Relaxed structures from a DFT study of P at the Σ5 (210)[001] symmetric tilt grain boundary in fcc Cu

They can include metastable forms and reference structures, such as a clean host or a free molecule. Learned potentials proposed many of the starting structures, and made any amorphous part.

A periodic cell (Cu179P), relaxed in r2SCAN with the first 30 atoms held:
180
Lattice="10.727 0 0 3.5757 7.9954 0 0 0 24.6857" pbc="T T T"
Cu 2.682 3.903 0
Cu 6.257 3.903 0
Cu 9.833 3.903 0
Cu 4.47 7.901 0
Cu 8.045 7.901 0
Cu 11.621 7.901 0
Cu 4.47 2.358 1.133
Cu 8.045 2.358 1.133
Cu 11.621 2.358 1.133
Cu 6.257 6.355 1.133
Cu 9.833 6.355 1.133
Cu 13.409 6.355 1.133
Cu 2.682 0.771 1.672
Cu 6.257 0.771 1.672
Cu 9.833 0.771 1.672
Cu 4.47 4.769 1.672
Cu 8.045 4.769 1.672
Cu 11.621 4.769 1.672
Cu 2.682 0.771 23.013
Cu 6.257 0.771 23.013
Cu 9.833 0.771 23.013
Cu 4.47 4.769 23.013
Cu 8.045 4.769 23.013
Cu 11.621 4.769 23.013
Cu 4.47 2.358 23.553
Cu 8.045 2.358 23.553
Cu 11.621 2.358 23.553
Cu 6.257 6.355 23.553
Cu 9.833 6.355 23.553
Cu 13.409 6.355 23.553
Cu 2.682 3.198 2.562
Cu 6.258 3.198 2.562
Cu 9.833 3.2 2.562
Cu 4.469 7.195 2.563
Cu 8.045 7.194 2.562
Cu 11.621 7.196 2.562
Cu 0.893 1.554 3.4
Cu 4.469 1.554 3.4
Cu 8.044 1.556 3.401
Cu 2.68 5.552 3.404
Cu 6.258 5.551 3.404
Cu 9.834 5.552 3.405
Cu 4.469 3.966 4.157
Cu 8.045 3.966 4.158
Cu 11.621 3.964 4.164
Cu 6.258 7.962 4.155
Cu 9.833 7.965 4.154
Cu 13.406 7.963 4.155
Cu 2.681 2.362 4.965
Cu 6.256 2.364 4.966
Cu 9.833 2.362 4.966
Cu 4.468 6.356 4.969
Cu 8.048 6.36 4.97
Cu 11.617 6.361 4.968
Cu 0.892 0.749 5.77
Cu 4.469 0.754 5.777
Cu 8.045 0.754 5.778
Cu 2.678 4.748 5.785
Cu 6.258 4.747 5.784
Cu 9.833 4.748 5.783
Cu 4.465 3.149 6.558
Cu 8.048 3.147 6.559
Cu 11.62 3.141 6.574
Cu 6.26 7.14 6.553
Cu 13.404 7.143 6.552
Cu 9.831 7.151 6.56
Cu 2.674 1.54 7.367
Cu 6.256 1.545 7.366
Cu 9.838 1.536 7.368
Cu 4.465 5.524 7.376
Cu 8.05 5.532 7.373
Cu 11.615 5.538 7.367
Cu 4.473 7.916 8.145
Cu 2.668 3.929 8.202
Cu 6.26 3.932 8.186
Cu 9.84 3.929 8.194
Cu 8.032 7.939 8.179
Cu 11.626 7.937 8.186
Cu 8.059 2.35 8.937
Cu 4.457 2.356 8.935
Cu 6.263 6.337 8.93
Cu 13.405 6.35 8.928
Cu 9.825 6.354 8.931
Cu 11.615 2.353 8.973
Cu 2.686 0.715 9.779
Cu 6.254 0.718 9.754
Cu 9.824 0.708 9.785
Cu 4.447 4.691 9.791
Cu 8.074 4.683 9.781
Cu 11.609 4.744 9.769
Cu 6.261 3.165 10.647
Cu 4.475 7.109 10.652
Cu 8.052 7.156 10.651
Cu 11.603 7.151 10.676
Cu 2.599 3.109 10.784
Cu 9.907 3.104 10.79
P 0.894 1.399 11.12
Cu 4.507 1.579 11.201
Cu 8.002 1.569 11.205
Cu 2.674 5.557 11.198
Cu 6.277 5.556 11.194
Cu 9.816 5.557 11.206
Cu 2.719 0.035 12.337
Cu 6.242 0.049 12.346
Cu 9.804 0.037 12.34
Cu 8.037 4.045 12.343
Cu 4.476 4.058 12.335
Cu 11.616 4.231 12.406
Cu 0.895 1.709 13.308
Cu 8.044 1.642 13.47
Cu 4.463 1.652 13.467
Cu 6.248 5.641 13.462
Cu 2.719 5.669 13.469
Cu 9.798 5.662 13.476
Cu 6.254 3.23 14.023
Cu 2.689 3.259 14.013
Cu 9.821 3.252 14.015
Cu 8.02 7.242 14.028
Cu 11.624 7.229 14.009
Cu 4.484 7.254 14.042
Cu 2.657 0.823 14.878
Cu 6.252 0.796 14.899
Cu 9.856 0.811 14.872
Cu 4.478 4.801 14.912
Cu 8.03 4.799 14.91
Cu 11.62 4.816 14.903
Cu 4.466 2.436 15.742
Cu 8.044 2.433 15.739
Cu 11.618 2.43 15.672
Cu 6.255 6.44 15.744
Cu 9.826 6.44 15.743
Cu 13.412 6.441 15.744
Cu 0.893 0.022 16.502
Cu 4.458 0.022 16.497
Cu 8.05 0.02 16.488
Cu 2.676 4.014 16.491
Cu 6.255 4.012 16.503
Cu 9.834 4.014 16.491
Cu 2.673 1.615 17.298
Cu 6.256 1.609 17.305
Cu 9.838 1.613 17.294
Cu 4.468 5.609 17.312
Cu 8.045 5.611 17.31
Cu 11.619 5.613 17.305
Cu 4.466 3.211 18.122
Cu 8.047 3.21 18.12
Cu 11.619 3.208 18.099
Cu 6.256 7.211 18.125
Cu 9.832 7.212 18.123
Cu 13.408 7.212 18.122
Cu 0.892 0.808 18.899
Cu 4.467 0.808 18.898
Cu 8.047 0.807 18.895
Cu 2.677 4.802 18.896
Cu 6.258 4.804 18.9
Cu 9.834 4.803 18.896
Cu 2.678 2.406 19.71
Cu 6.256 2.405 19.712
Cu 9.835 2.406 19.708
Cu 4.468 6.403 19.716
Cu 8.045 6.405 19.715
Cu 11.62 6.404 19.713
Cu 2.681 0.003 20.527
Cu 6.257 0.003 20.527
Cu 9.832 0.002 20.526
Cu 4.468 3.999 20.525
Cu 8.047 3.999 20.525
Cu 11.62 3.996 20.518
Cu 0.894 1.578 21.28
Cu 4.469 1.579 21.279
Cu 8.046 1.578 21.279
Cu 2.68 5.574 21.279
Cu 6.258 5.575 21.28
Cu 9.835 5.576 21.278
Cu 2.681 3.211 22.121
Cu 6.258 3.211 22.121
Cu 9.834 3.211 22.12
Cu 4.469 7.209 22.123
Cu 8.045 7.209 22.123
Cu 11.621 7.209 22.122

A periodic cell (Cu180P), relaxed in r2SCAN with the first 30 atoms held:
181
Lattice="10.727 0 0 3.5757 7.9954 0 0 0 24.6857" pbc="T T T"
Cu 2.682 3.903 0
Cu 6.257 3.903 0
Cu 9.833 3.903 0
Cu 4.47 7.901 0
Cu 8.045 7.901 0
Cu 11.621 7.901 0
Cu 4.47 2.358 1.133
Cu 8.045 2.358 1.133
Cu 11.621 2.358 1.133
Cu 6.257 6.355 1.133
Cu 9.833 6.355 1.133
Cu 13.409 6.355 1.133
Cu 2.682 0.771 1.672
Cu 6.257 0.771 1.672
Cu 9.833 0.771 1.672
Cu 4.47 4.769 1.672
Cu 8.045 4.769 1.672
Cu 11.621 4.769 1.672
Cu 2.682 0.771 23.013
Cu 6.257 0.771 23.013
Cu 9.833 0.771 23.013
Cu 4.47 4.769 23.013
Cu 8.045 4.769 23.013
Cu 11.621 4.769 23.013
Cu 4.47 2.358 23.553
Cu 8.045 2.358 23.553
Cu 11.621 2.358 23.553
Cu 6.257 6.355 23.553
Cu 9.833 6.355 23.553
Cu 13.409 6.355 23.553
Cu 2.683 3.202 2.551
Cu 6.258 3.203 2.552
Cu 9.833 3.2 2.557
Cu 4.468 7.202 2.553
Cu 8.045 7.2 2.552
Cu 11.622 7.201 2.552
Cu 0.893 1.561 3.396
Cu 4.471 1.557 3.392
Cu 8.044 1.558 3.397
Cu 2.682 5.559 3.39
Cu 6.254 5.559 3.392
Cu 9.834 5.561 3.39
Cu 4.47 3.974 4.136
Cu 8.041 3.976 4.137
Cu 11.624 3.976 4.138
Cu 6.255 7.971 4.141
Cu 9.835 7.969 4.145
Cu 13.408 7.975 4.146
Cu 2.685 2.372 4.944
Cu 6.253 2.371 4.946
Cu 4.466 6.374 4.949
Cu 8.042 6.372 4.947
Cu 11.626 6.375 4.949
Cu 9.832 2.374 4.957
Cu 9.835 4.768 5.742
Cu 0.894 0.767 5.767
Cu 4.469 0.758 5.758
Cu 8.044 0.763 5.771
Cu 2.688 4.767 5.755
Cu 6.248 4.764 5.754
Cu 4.468 3.161 6.529
Cu 8.034 3.163 6.52
Cu 11.633 3.166 6.524
Cu 6.252 7.162 6.538
Cu 9.833 7.154 6.538
Cu 13.413 7.167 6.545
Cu 6.244 1.548 7.337
Cu 2.695 1.554 7.339
Cu 4.469 5.559 7.347
Cu 8.032 5.552 7.328
Cu 11.632 5.561 7.336
Cu 9.831 1.559 7.356
Cu 2.697 3.96 8.147
Cu 6.242 3.953 8.141
Cu 9.831 3.965 8.091
Cu 8.043 7.934 8.153
Cu 11.612 7.944 8.169
Cu 4.478 7.954 8.165
Cu 4.471 2.363 8.912
Cu 8.01 2.365 8.884
Cu 11.652 2.368 8.885
Cu 9.824 6.347 8.907
Cu 6.254 6.361 8.916
Cu 13.418 6.366 8.923
Cu 2.701 0.721 9.747
Cu 6.232 0.713 9.746
Cu 9.836 0.712 9.732
Cu 8.021 4.748 9.72
Cu 11.637 4.744 9.726
Cu 4.475 4.73 9.754
Cu 9.827 3.233 10.41
Cu 2.703 3.168 10.622
Cu 6.24 3.168 10.622
Cu 4.488 7.129 10.632
Cu 11.612 7.132 10.621
Cu 8.033 7.155 10.64
Cu 0.962 1.546 11.168
Cu 7.972 1.536 11.166
Cu 4.47 1.572 11.204
Cu 2.678 5.547 11.204
Cu 6.27 5.555 11.208
Cu 9.82 5.594 11.198
P 9.83 2.172 12.343
Cu 4.476 4.006 12.342
Cu 8.046 4.041 12.343
Cu 11.612 4.049 12.344
Cu 13.413 7.832 12.342
Cu 6.276 7.994 12.342
Cu 9.809 7.987 12.342
Cu 0.96 1.545 13.521
Cu 7.971 1.539 13.519
Cu 4.469 1.572 13.48
Cu 2.678 5.549 13.483
Cu 6.268 5.552 13.478
Cu 9.818 5.592 13.491
Cu 8.031 7.155 14.042
Cu 2.701 3.168 14.06
Cu 6.236 3.167 14.062
Cu 4.489 7.128 14.055
Cu 11.609 7.134 14.063
Cu 9.827 3.233 14.277
Cu 2.701 0.722 14.938
Cu 6.23 0.712 14.938
Cu 4.473 4.729 14.932
Cu 9.833 0.713 14.955
Cu 8.018 4.746 14.965
Cu 11.638 4.744 14.959
Cu 4.468 2.364 15.773
Cu 8.006 2.366 15.802
Cu 11.653 2.37 15.801
Cu 9.823 6.348 15.779
Cu 6.253 6.36 15.77
Cu 13.417 6.369 15.763
Cu 2.696 3.961 16.538
Cu 6.238 3.953 16.545
Cu 8.041 7.935 16.531
Cu 11.608 7.944 16.516
Cu 4.479 7.955 16.519
Cu 9.831 3.966 16.594
Cu 6.241 1.548 17.349
Cu 2.695 1.555 17.347
Cu 9.83 1.562 17.33
Cu 4.468 5.56 17.338
Cu 11.631 5.561 17.348
Cu 8.031 5.552 17.358
Cu 6.252 7.162 18.148
Cu 9.831 7.154 18.148
Cu 13.412 7.168 18.139
Cu 4.467 3.162 18.158
Cu 8.032 3.163 18.166
Cu 11.633 3.167 18.162
Cu 0.893 0.768 18.916
Cu 4.468 0.756 18.93
Cu 8.044 0.761 18.913
Cu 2.687 4.767 18.929
Cu 6.248 4.764 18.933
Cu 9.834 4.767 18.943
Cu 2.684 2.372 19.742
Cu 6.254 2.37 19.741
Cu 9.832 2.375 19.729
Cu 4.466 6.375 19.735
Cu 8.041 6.371 19.739
Cu 11.625 6.373 19.736
Cu 4.468 3.974 20.55
Cu 8.043 3.975 20.549
Cu 11.623 3.976 20.548
Cu 6.253 7.972 20.545
Cu 9.835 7.968 20.543
Cu 13.409 7.975 20.537
Cu 0.891 1.56 21.29
Cu 4.469 1.556 21.295
Cu 8.047 1.558 21.288
Cu 2.683 5.559 21.294
Cu 6.255 5.559 21.294
Cu 9.834 5.558 21.296
Cu 2.681 3.202 22.134
Cu 6.257 3.201 22.134
Cu 9.834 3.201 22.13
Cu 4.468 7.202 22.132
Cu 8.045 7.199 22.133
Cu 11.622 7.2 22.132

A periodic cell (Cu180P), relaxed in r2SCAN with the first 30 atoms held:
181
Lattice="10.727 0 0 3.5757 7.9954 0 0 0 24.6857" pbc="T T T"
Cu 2.682 3.903 0
Cu 6.257 3.903 0
Cu 9.833 3.903 0
Cu 4.47 7.901 0
Cu 8.045 7.901 0
Cu 11.621 7.901 0
Cu 4.47 2.358 1.133
Cu 8.045 2.358 1.133
Cu 11.621 2.358 1.133
Cu 6.257 6.355 1.133
Cu 9.833 6.355 1.133
Cu 13.409 6.355 1.133
Cu 2.682 0.771 1.672
Cu 6.257 0.771 1.672
Cu 9.833 0.771 1.672
Cu 4.47 4.769 1.672
Cu 8.045 4.769 1.672
Cu 11.621 4.769 1.672
Cu 2.682 0.771 23.013
Cu 6.257 0.771 23.013
Cu 9.833 0.771 23.013
Cu 4.47 4.769 23.013
Cu 8.045 4.769 23.013
Cu 11.621 4.769 23.013
Cu 4.47 2.358 23.553
Cu 8.045 2.358 23.553
Cu 11.621 2.358 23.553
Cu 6.257 6.355 23.553
Cu 9.833 6.355 23.553
Cu 13.409 6.355 23.553
Cu 2.681 3.201 2.554
Cu 6.258 3.201 2.554
Cu 9.835 3.202 2.553
Cu 4.468 7.196 2.552
Cu 8.046 7.197 2.554
Cu 11.622 7.197 2.558
Cu 0.894 1.554 3.389
Cu 4.467 1.557 3.392
Cu 8.049 1.561 3.388
Cu 6.258 5.55 3.392
Cu 2.677 5.552 3.397
Cu 9.837 5.555 3.399
Cu 4.463 3.968 4.144
Cu 8.052 3.967 4.148
Cu 6.256 7.965 4.138
Cu 9.833 7.969 4.139
Cu 13.411 7.967 4.139
Cu 11.621 3.968 4.153
Cu 6.256 2.371 4.946
Cu 4.468 6.361 4.944
Cu 8.044 6.362 4.946
Cu 2.673 2.367 4.95
Cu 9.844 2.368 4.951
Cu 11.624 6.364 4.965
Cu 8.052 0.767 5.736
Cu 0.897 0.759 5.756
Cu 4.459 0.759 5.751
Cu 6.257 4.748 5.754
Cu 2.674 4.754 5.776
Cu 9.842 4.752 5.776
Cu 8.06 3.147 6.539
Cu 4.453 3.152 6.534
Cu 6.252 7.149 6.523
Cu 9.827 7.151 6.524
Cu 13.423 7.154 6.528
Cu 11.625 3.154 6.567
Cu 6.247 1.545 7.319
Cu 9.857 1.554 7.348
Cu 4.475 5.537 7.336
Cu 8.04 5.534 7.331
Cu 2.67 1.551 7.352
Cu 11.621 5.543 7.383
Cu 6.255 3.915 8.123
Cu 4.483 7.943 8.148
Cu 8.025 7.938 8.129
Cu 11.63 7.958 8.07
Cu 2.673 3.942 8.187
Cu 9.845 3.935 8.185
Cu 4.46 2.345 8.905
Cu 8.046 2.33 8.906
Cu 6.258 6.346 8.897
Cu 9.797 6.346 8.894
Cu 13.443 6.347 8.898
Cu 11.63 2.354 8.992
Cu 6.233 0.731 9.697
Cu 9.867 0.728 9.743
Cu 4.518 4.692 9.721
Cu 7.998 4.685 9.705
Cu 2.675 0.725 9.761
Cu 11.615 4.721 9.838
Cu 11.615 7.21 10.362
Cu 2.712 3.122 10.643
Cu 6.259 3.129 10.616
Cu 9.799 3.107 10.631
Cu 4.509 7.138 10.606
Cu 8.025 7.156 10.581
Cu 4.494 1.542 11.192
Cu 8.02 1.523 11.189
Cu 2.816 5.51 11.175
Cu 6.274 5.546 11.197
Cu 9.679 5.494 11.171
Cu 0.894 1.492 11.319
Cu 11.611 3.762 12.336
Cu 7.982 3.939 12.334
Cu 4.538 3.978 12.338
Cu 13.332 7.943 12.308
Cu 6.358 7.955 12.307
Cu 9.814 7.955 12.329
Cu 11.601 6.117 12.354
P 0.889 1.602 13.542
Cu 4.536 1.589 13.465
Cu 7.971 1.566 13.471
Cu 9.654 5.545 13.513
Cu 2.835 5.57 13.514
Cu 6.277 5.593 13.477
Cu 9.795 3.147 14.024
Cu 2.71 3.167 14.013
Cu 4.519 7.239 14
Cu 6.259 3.185 14.077
Cu 8.014 7.211 14.097
Cu 11.61 7.266 14.311
Cu 2.675 0.794 14.896
Cu 9.867 0.782 14.907
Cu 11.612 4.807 14.855
Cu 6.226 0.767 14.99
Cu 4.519 4.749 14.951
Cu 7.996 4.719 14.978
Cu 11.626 2.43 15.735
Cu 4.461 2.395 15.763
Cu 8.041 2.364 15.769
Cu 6.247 6.398 15.768
Cu 9.789 6.387 15.791
Cu 13.454 6.407 15.777
Cu 2.681 3.994 16.491
Cu 9.83 3.978 16.503
Cu 4.485 7.975 16.55
Cu 8.007 7.985 16.537
Cu 8.059 0.001 16.602
Cu 6.251 3.956 16.558
Cu 2.673 1.59 17.33
Cu 9.85 1.586 17.336
Cu 4.476 5.571 17.347
Cu 8.029 5.573 17.349
Cu 11.622 5.577 17.3
Cu 6.243 1.578 17.361
Cu 8.05 3.176 18.146
Cu 11.624 3.188 18.121
Cu 9.822 7.182 18.15
Cu 4.455 3.18 18.151
Cu 6.255 7.178 18.158
Cu 13.418 7.18 18.156
Cu 0.896 0.785 18.929
Cu 4.458 0.781 18.931
Cu 8.049 0.789 18.946
Cu 2.675 4.78 18.909
Cu 6.254 4.773 18.93
Cu 9.835 4.778 18.907
Cu 2.675 2.389 19.735
Cu 6.253 2.388 19.74
Cu 9.84 2.39 19.733
Cu 4.469 6.382 19.738
Cu 8.046 6.382 19.737
Cu 11.617 6.383 19.717
Cu 4.463 3.985 20.543
Cu 8.049 3.983 20.539
Cu 11.62 3.984 20.529
Cu 6.255 7.982 20.548
Cu 9.832 7.983 20.545
Cu 13.41 7.982 20.544
Cu 0.893 1.568 21.295
Cu 4.466 1.568 21.294
Cu 8.048 1.57 21.297
Cu 2.676 5.564 21.287
Cu 6.258 5.563 21.292
Cu 9.837 5.564 21.285
Cu 2.678 3.207 22.133
Cu 6.257 3.207 22.133
Cu 9.836 3.209 22.131
Cu 4.469 7.203 22.133
Cu 8.045 7.202 22.133
Cu 11.621 7.201 22.128

A periodic cell (Cu180P), relaxed in r2SCAN with the first 30 atoms held:
181
Lattice="10.727 0 0 3.5757 7.9954 0 0 0 24.6857" pbc="T T T"
Cu 2.682 3.903 0
Cu 6.257 3.903 0
Cu 9.833 3.903 0
Cu 4.47 7.901 0
Cu 8.045 7.901 0
Cu 11.621 7.901 0
Cu 4.47 2.358 1.133
Cu 8.045 2.358 1.133
Cu 11.621 2.358 1.133
Cu 6.257 6.355 1.133
Cu 9.833 6.355 1.133
Cu 13.409 6.355 1.133
Cu 2.682 0.771 1.672
Cu 6.257 0.771 1.672
Cu 9.833 0.771 1.672
Cu 4.47 4.769 1.672
Cu 8.045 4.769 1.672
Cu 11.621 4.769 1.672
Cu 2.682 0.771 23.013
Cu 6.257 0.771 23.013
Cu 9.833 0.771 23.013
Cu 4.47 4.769 23.013
Cu 8.045 4.769 23.013
Cu 11.621 4.769 23.013
Cu 4.47 2.358 23.553
Cu 8.045 2.358 23.553
Cu 11.621 2.358 23.553
Cu 6.257 6.355 23.553
Cu 9.833 6.355 23.553
Cu 13.409 6.355 23.553
Cu 2.685 3.195 2.549
Cu 8.047 7.186 2.547
Cu 11.62 7.187 2.548
Cu 6.257 3.195 2.55
Cu 9.833 3.191 2.55
Cu 4.47 7.184 2.56
Cu 0.897 1.544 3.377
Cu 4.474 1.545 3.383
Cu 8.038 1.542 3.385
Cu 2.683 5.535 3.398
Cu 6.257 5.537 3.397
Cu 9.836 5.532 3.388
Cu 8.042 3.945 4.141
Cu 11.624 3.937 4.146
Cu 4.471 3.951 4.147
Cu 6.269 7.946 4.125
Cu 9.831 7.943 4.128
Cu 13.401 7.945 4.125
Cu 2.692 2.343 4.938
Cu 6.255 2.345 4.944
Cu 9.827 2.336 4.934
Cu 8.056 6.329 4.938
Cu 11.613 6.329 4.935
Cu 4.469 6.333 4.961
Cu 0.897 0.733 5.7
Cu 4.484 0.73 5.742
Cu 8.028 0.723 5.74
Cu 2.673 4.709 5.775
Cu 6.265 4.717 5.774
Cu 9.835 4.699 5.751
Cu 4.473 3.117 6.544
Cu 8.043 3.108 6.535
Cu 11.621 3.087 6.548
Cu 6.29 7.112 6.5
Cu 9.833 7.105 6.516
Cu 13.379 7.108 6.499
Cu 2.702 1.513 7.322
Cu 6.26 1.514 7.34
Cu 9.814 1.502 7.313
Cu 4.469 5.474 7.341
Cu 8.076 5.482 7.333
Cu 11.593 5.481 7.328
Cu 4.471 7.939 7.981
Cu 8.084 7.899 8.131
Cu 11.585 7.888 8.13
Cu 2.662 3.87 8.186
Cu 6.271 3.879 8.181
Cu 9.839 3.861 8.155
Cu 4.461 2.314 8.925
Cu 8.066 2.293 8.919
Cu 6.343 6.274 8.857
Cu 9.833 6.3 8.918
Cu 13.33 6.272 8.86
Cu 11.611 2.279 8.952
Cu 2.739 0.638 9.71
Cu 9.78 0.629 9.71
Cu 6.262 0.701 9.744
Cu 11.575 4.642 9.735
Cu 4.448 4.618 9.803
Cu 8.105 4.627 9.751
P 4.475 7.024 10.015
Cu 2.577 3.011 10.726
Cu 9.919 3.007 10.732
Cu 6.276 3.106 10.653
Cu 8.127 7.12 10.658
Cu 11.55 7.107 10.66
Cu 0.893 1.156 11.178
Cu 8.041 1.526 11.201
Cu 4.48 1.551 11.199
Cu 2.571 5.448 11.169
Cu 6.365 5.496 11.162
Cu 9.836 5.459 11.208
Cu 4.46 6.588 12.142
Cu 8.057 4.015 12.347
Cu 6.257 0.044 12.362
Cu 2.844 0.105 12.446
Cu 4.47 4.007 12.356
Cu 11.601 4.034 12.385
Cu 9.674 0.106 12.458
Cu 0.893 1.645 13.432
Cu 4.516 1.672 13.483
Cu 7.992 1.667 13.482
Cu 9.826 5.634 13.476
Cu 2.63 5.662 13.491
Cu 6.305 5.677 13.489
Cu 2.68 3.232 14.033
Cu 9.821 3.219 14.035
Cu 6.261 3.271 14.064
Cu 8.091 7.244 14.1
Cu 11.57 7.24 14.101
Cu 4.466 7.301 14.312
Cu 2.711 0.836 14.947
Cu 4.464 4.821 14.902
Cu 8.058 4.797 14.934
Cu 11.604 4.782 14.929
Cu 6.255 0.822 14.959
Cu 9.799 0.834 14.951
Cu 11.619 2.418 15.741
Cu 8.036 2.443 15.773
Cu 4.475 2.46 15.762
Cu 6.287 6.442 15.793
Cu 9.833 6.424 15.777
Cu 13.372 6.438 15.792
Cu 4.48 0.03 16.545
Cu 8.03 0.024 16.548
Cu 2.677 4.015 16.503
Cu 6.256 4.029 16.517
Cu 9.834 3.998 16.525
Cu 0.894 0.044 16.604
Cu 2.69 1.625 17.342
Cu 6.253 1.627 17.347
Cu 9.825 1.618 17.346
Cu 4.466 5.62 17.317
Cu 8.055 5.608 17.34
Cu 11.611 5.602 17.337
Cu 4.468 3.223 18.142
Cu 8.039 3.217 18.149
Cu 11.624 3.205 18.136
Cu 6.266 7.216 18.162
Cu 9.831 7.211 18.155
Cu 13.399 7.213 18.162
Cu 0.895 0.815 18.947
Cu 4.472 0.813 18.929
Cu 8.039 0.811 18.93
Cu 2.68 4.803 18.908
Cu 6.255 4.809 18.913
Cu 9.834 4.798 18.921
Cu 2.685 2.41 19.736
Cu 6.254 2.413 19.739
Cu 9.831 2.409 19.735
Cu 4.468 6.406 19.727
Cu 8.047 6.404 19.736
Cu 11.618 6.402 19.734
Cu 2.684 0.004 20.549
Cu 6.256 0.003 20.547
Cu 9.831 0.004 20.549
Cu 4.468 4.003 20.539
Cu 8.043 4.003 20.542
Cu 11.623 3.997 20.537
Cu 0.895 1.581 21.297
Cu 4.471 1.58 21.294
Cu 8.043 1.581 21.293
Cu 2.682 5.575 21.286
Cu 6.255 5.576 21.288
Cu 9.835 5.574 21.291
Cu 2.683 3.215 22.133
Cu 6.256 3.216 22.134
Cu 9.833 3.213 22.132
Cu 4.469 7.21 22.13
Cu 8.046 7.21 22.134
Cu 11.621 7.21 22.134

A periodic cell (Cu179P), relaxed in r2SCAN with the first 30 atoms held:
180
Lattice="10.727 0 0 3.5757 7.9954 0 0 0 24.6857" pbc="T T T"
Cu 2.682 3.903 0
Cu 6.257 3.903 0
Cu 9.833 3.903 0
Cu 4.47 7.901 0
Cu 8.045 7.901 0
Cu 11.621 7.901 0
Cu 4.47 2.358 1.133
Cu 8.045 2.358 1.133
Cu 11.621 2.358 1.133
Cu 6.257 6.355 1.133
Cu 9.833 6.355 1.133
Cu 13.409 6.355 1.133
Cu 2.682 0.771 1.672
Cu 6.257 0.771 1.672
Cu 9.833 0.771 1.672
Cu 4.47 4.769 1.672
Cu 8.045 4.769 1.672
Cu 11.621 4.769 1.672
Cu 2.682 0.771 23.013
Cu 6.257 0.771 23.013
Cu 9.833 0.771 23.013
Cu 4.47 4.769 23.013
Cu 8.045 4.769 23.013
Cu 11.621 4.769 23.013
Cu 4.47 2.358 23.553
Cu 8.045 2.358 23.553
Cu 11.621 2.358 23.553
Cu 6.257 6.355 23.553
Cu 9.833 6.355 23.553
Cu 13.409 6.355 23.553
Cu 2.683 3.205 2.561
Cu 6.256 3.203 2.56
Cu 9.832 3.204 2.56
Cu 4.471 7.203 2.56
Cu 8.045 7.2 2.558
Cu 11.62 7.202 2.56
Cu 0.897 1.566 3.401
Cu 4.47 1.565 3.404
Cu 8.041 1.565 3.401
Cu 2.683 5.565 3.401
Cu 6.254 5.561 3.401
Cu 9.833 5.562 3.404
Cu 4.469 3.98 4.154
Cu 8.041 3.981 4.153
Cu 11.623 3.981 4.153
Cu 6.261 7.976 4.152
Cu 9.827 7.976 4.152
Cu 13.409 7.98 4.155
Cu 2.685 2.38 4.968
Cu 6.254 2.38 4.966
Cu 9.831 2.382 4.957
Cu 4.472 6.38 4.966
Cu 8.042 6.376 4.964
Cu 11.619 6.38 4.964
Cu 0.901 0.773 5.773
Cu 4.468 0.773 5.787
Cu 8.035 0.772 5.772
Cu 2.685 4.773 5.776
Cu 6.254 4.773 5.778
Cu 9.829 4.77 5.784
Cu 11.621 3.178 6.55
Cu 4.471 3.175 6.56
Cu 8.041 3.18 6.551
Cu 6.263 7.173 6.559
Cu 9.823 7.171 6.554
Cu 13.41 7.168 6.551
Cu 9.833 1.559 7.333
Cu 2.685 1.568 7.375
Cu 6.249 1.567 7.375
Cu 4.473 5.571 7.37
Cu 8.04 5.574 7.373
Cu 11.617 5.57 7.365
Cu 2.69 3.969 8.18
Cu 6.25 3.975 8.187
Cu 9.829 3.973 8.183
Cu 4.477 7.964 8.174
Cu 8.038 7.981 8.207
Cu 11.616 7.967 8.168
Cu 4.469 2.391 8.95
Cu 8.029 2.384 8.902
Cu 11.631 2.386 8.904
Cu 6.259 6.395 8.946
Cu 9.829 6.421 8.933
Cu 13.407 6.374 8.931
Cu 9.833 0.713 9.72
Cu 2.643 0.774 9.809
Cu 6.292 0.779 9.812
Cu 4.469 4.76 9.785
Cu 8.028 4.755 9.776
Cu 11.637 4.76 9.764
P 9.841 3.311 10.603
Cu 2.694 3.186 10.69
Cu 6.24 3.187 10.693
Cu 4.458 7.219 10.679
Cu 8.043 7.197 10.678
Cu 11.632 7.221 10.674
Cu 4.465 1.59 11.214
Cu 0.763 1.69 11.2
Cu 8.178 1.696 11.198
Cu 2.679 5.606 11.213
Cu 6.249 5.614 11.213
Cu 9.842 5.618 11.208
Cu 2.646 0.091 12.336
Cu 6.287 0.068 12.333
Cu 4.468 4.058 12.35
Cu 9.831 0.01 12.37
Cu 8.061 4.066 12.362
Cu 11.6 4.053 12.363
Cu 0.895 1.585 13.482
Cu 4.47 1.607 13.477
Cu 8.034 1.583 13.478
Cu 2.671 5.584 13.481
Cu 6.262 5.598 13.476
Cu 9.829 5.619 13.489
Cu 2.669 3.18 14.009
Cu 6.266 3.188 14.006
Cu 4.469 7.173 14.023
Cu 8.037 7.197 13.997
Cu 11.619 7.181 14.037
Cu 9.826 3.181 14.07
Cu 2.683 0.747 14.912
Cu 6.248 0.748 14.913
Cu 9.831 0.746 14.911
Cu 4.469 4.746 14.905
Cu 11.613 4.749 14.914
Cu 8.044 4.758 14.912
Cu 4.467 2.393 15.744
Cu 8.037 2.389 15.748
Cu 6.257 6.388 15.749
Cu 11.622 2.389 15.75
Cu 9.825 6.392 15.761
Cu 13.408 6.384 15.753
Cu 2.681 3.971 16.501
Cu 6.254 3.97 16.501
Cu 9.829 3.975 16.517
Cu 4.469 7.968 16.504
Cu 8.041 7.966 16.507
Cu 11.618 7.968 16.506
Cu 2.683 1.572 17.313
Cu 6.252 1.572 17.314
Cu 9.831 1.573 17.314
Cu 4.47 5.569 17.314
Cu 8.04 5.57 17.318
Cu 11.619 5.572 17.317
Cu 4.467 3.177 18.129
Cu 8.042 3.178 18.129
Cu 11.62 3.179 18.128
Cu 6.254 7.175 18.131
Cu 9.831 7.176 18.136
Cu 13.409 7.176 18.129
Cu 0.894 0.778 18.904
Cu 4.466 0.775 18.905
Cu 8.042 0.776 18.904
Cu 2.682 4.775 18.903
Cu 6.254 4.772 18.906
Cu 9.831 4.775 18.909
Cu 2.68 2.382 19.718
Cu 6.255 2.38 19.719
Cu 9.832 2.382 19.719
Cu 4.467 6.38 19.72
Cu 8.042 6.379 19.721
Cu 11.621 6.379 19.72
Cu 4.467 3.98 20.53
Cu 8.044 3.98 20.53
Cu 11.621 3.982 20.529
Cu 6.256 7.98 20.531
Cu 9.831 7.978 20.534
Cu 13.409 7.98 20.529
Cu 0.893 1.565 21.283
Cu 4.468 1.564 21.283
Cu 8.045 1.563 21.283
Cu 2.682 5.562 21.284
Cu 6.255 5.561 21.284
Cu 9.833 5.562 21.284
Cu 2.681 3.204 22.124
Cu 6.257 3.204 22.124
Cu 9.833 3.204 22.124
Cu 4.469 7.202 22.124
Cu 8.044 7.201 22.125
Cu 11.622 7.201 22.123
